Relaxed surfaces of Be2GeSiN4 (I-4)

Miller indices refer to the conventional cell with roughly a = 4.1 Å, c = 8.2 Å. A slab's termination, or an adsorbate's site, needn't be the most stable one. Unless it was free, the lattice is the bulk crystal's, which may come from another functional.

A (100) slab (10 Be, 5 Ge, 20 N and 5 Si atoms), relaxed in r2SCAN:
40
Lattice="4.1202 0 0 0 8.2747 0 0 0 24.153" pbc="T T F"
N 1.589 0.418 7.226
N 2.465 7.775 7.235
Ge 0.044 4.228 7.639
Si 1.807 6.102 8.023
Be 4.101 8.25 7.993
Be 2.073 1.919 8.102
N 1.098 3.046 8.92
N 3.045 5.275 8.942
N 3.209 1.097 9.005
N 0.876 7.187 9.059
Be 2.087 4.152 9.93
Si 0.052 2.144 10.001
Be 4.061 6.191 10.04
Ge 2.048 8.271 10.062
N 3.087 3.106 10.965
N 1.083 5.202 11.013
N 0.998 1.126 11.079
N 3.104 7.214 11.127
Be 0 0.035 12.077
Be 2.06 2.11 12.077
Ge 0 4.157 12.077
Si 2.06 6.188 12.077
N 1.017 7.214 13.026
N 3.122 1.126 13.074
N 3.037 5.202 13.14
N 1.033 3.106 13.188
Be 0.059 6.191 14.113
Ge 2.072 8.271 14.091
Si 4.068 2.144 14.152
Be 2.033 4.152 14.223
N 0.911 1.097 15.148
N 3.245 7.187 15.094
N 3.022 3.046 15.234
N 1.075 5.275 15.211
Be 2.047 1.919 16.051
Si 2.314 6.102 16.13
Be 0.019 8.25 16.16
Ge 4.076 4.228 16.514
N 2.531 0.418 16.927
N 1.656 7.775 16.918

A (110) slab (12 Be, 6 Ge, 24 N and 6 Si atoms), relaxed in r2SCAN with the first 16 atoms held:
48
Lattice="5.0602 0 0 -1.7054 4.7642 0 0 0 29.9982" pbc="T T F"
Ge 0 0 12.797
N 1.748 0.617 12.777
Be 1.677 2.382 12.797
N 3.363 2.911 12.818
N 0.787 2.984 14.2
Be 2.53 0 14.254
N 4.194 0.635 14.308
Si -0.853 2.382 14.254
Be 0 0 15.711
N 1.686 0.528 15.731
Ge 1.677 2.382 15.711
N 3.425 2.999 15.69
N 4.17 0.602 17.113
Si 2.53 0 17.167
Be -0.853 2.382 17.167
N 0.811 3.017 17.221
N 1.759 0.68 6.946
N 3.322 2.945 7.043
Be 1.831 2.266 7.187
Ge -1.504 4.708 7.151
Si -0.847 2.384 8.407
N 0.793 2.99 8.357
Be 0.837 4.759 8.352
N 4.163 0.643 8.451
N 1.679 0.533 9.91
Ge 1.683 2.385 9.891
N 3.436 2.991 9.878
Be -1.696 4.752 9.912
Si 2.527 0.002 11.337
N 4.172 0.6 11.286
Be -0.852 2.382 11.341
N 0.812 3.018 11.393
Ge 5.055 0.003 18.628
N 1.744 0.615 18.605
Be 1.678 2.383 18.626
N 3.363 2.917 18.637
N 0.799 2.977 20.028
Be 0.832 4.753 20.044
N 4.186 0.636 20.13
Si -0.849 2.385 20.067
N 3.426 3.006 21.517
N 1.649 0.538 21.58
Ge 1.696 2.37 21.564
Be -1.701 4.763 21.631
Be -0.697 2.259 22.773
Si 1.025 4.674 22.765
N 4.159 0.668 22.977
N 0.758 3.037 23.006
